Relaxed structures: Na4BaS2Br2

One point defect at a time was put into Na4BaS2Br2: H interstitial; O interstitial. The perfect cell has 36 atoms. Its lattice was held, and the atoms relaxed.

A neutral H interstitial in Na4BaS2Br2 (P4/mmm), 36-atom cell, relaxed in PBEsol (VASP):
37
Lattice="0 9.8844 0 -9.8844 0 0 4.9422 4.9422 11.5012" pbc="T T T"
Na -7.42 9.886 1.746
Na -4.945 2.448 1.776
Na -0.004 2.467 1.841
Na -4.956 7.439 1.836
Na -2.472 9.898 1.778
Na -7.399 4.947 1.881
Na 0.005 7.419 1.923
Na -2.498 4.939 2.002
S -2.485 2.447 2.646
S -2.485 7.445 2.614
S -7.406 2.452 2.693
S -7.406 7.439 2.651
Ba -7.401 2.471 5.582
Ba -2.472 2.481 5.646
Ba -7.402 7.448 5.649
Ba -2.495 7.491 5.636
Br -4.99 4.912 5.689
Br 0.061 4.896 5.715
Br -4.988 9.955 5.708
Br 0.05 9.959 5.714
S -2.475 7.413 8.615
S 2.488 7.449 8.645
S -2.493 12.316 8.641
S 2.488 12.297 9.159
Na -2.476 4.936 9.368
Na -0.008 7.408 9.401
Na -4.92 7.415 9.474
Na -2.472 9.848 9.505
Na 2.486 5.072 9.606
Na -0.153 12.316 9.69
Na -4.776 12.318 9.809
Na 2.482 9.694 9.894
H 2.447 12.406 10.525
Br -4.952 4.945 11.4
Br 0.011 4.93 11.361
Br -4.918 9.867 11.494
Br -0.023 9.88 11.455

A neutral O interstitial in Na4BaS2Br2 (P4/mmm), 36-atom cell, relaxed in PBEsol (VASP):
37
Lattice="0 9.8844 0 -9.8844 0 0 4.9422 4.9422 11.5012" pbc="T T T"
Br -4.97 4.904 0.024
Br -9.866 9.894 0.025
Br -0.019 4.94 0.06
Na -4.967 7.419 1.77
Na -2.497 9.897 1.773
Na -4.967 2.449 1.887
Na -7.407 9.896 1.878
Na -0.007 2.459 1.956
Na -7.425 4.934 1.967
Na -2.495 4.953 2.094
Na -0.023 7.414 2.099
S -2.539 7.468 2.744
S -2.499 2.437 2.768
S -7.421 2.461 2.823
S -7.391 7.428 2.758
Br -0.122 5.131 5.526
Ba -2.492 7.528 5.742
Br -4.909 9.879 5.727
Ba -2.384 2.574 5.756
Br -4.899 4.961 5.79
Ba -7.406 7.449 5.754
Br 0.037 9.906 5.803
Ba -7.274 12.313 5.832
O 1.689 13.106 8.07
S 2.507 7.344 8.743
S -2.458 7.38 8.735
S -2.434 12.298 8.741
S 2.765 12.034 8.839
Na 2.482 4.832 9.434
Na 0.082 12.294 9.427
Na -2.395 4.904 9.566
Na 0.018 7.31 9.559
Na -4.913 7.351 9.626
Na -2.447 9.834 9.637
Na 2.422 9.638 9.953
Na -4.725 12.385 9.955
Br 0.034 14.773 11.423
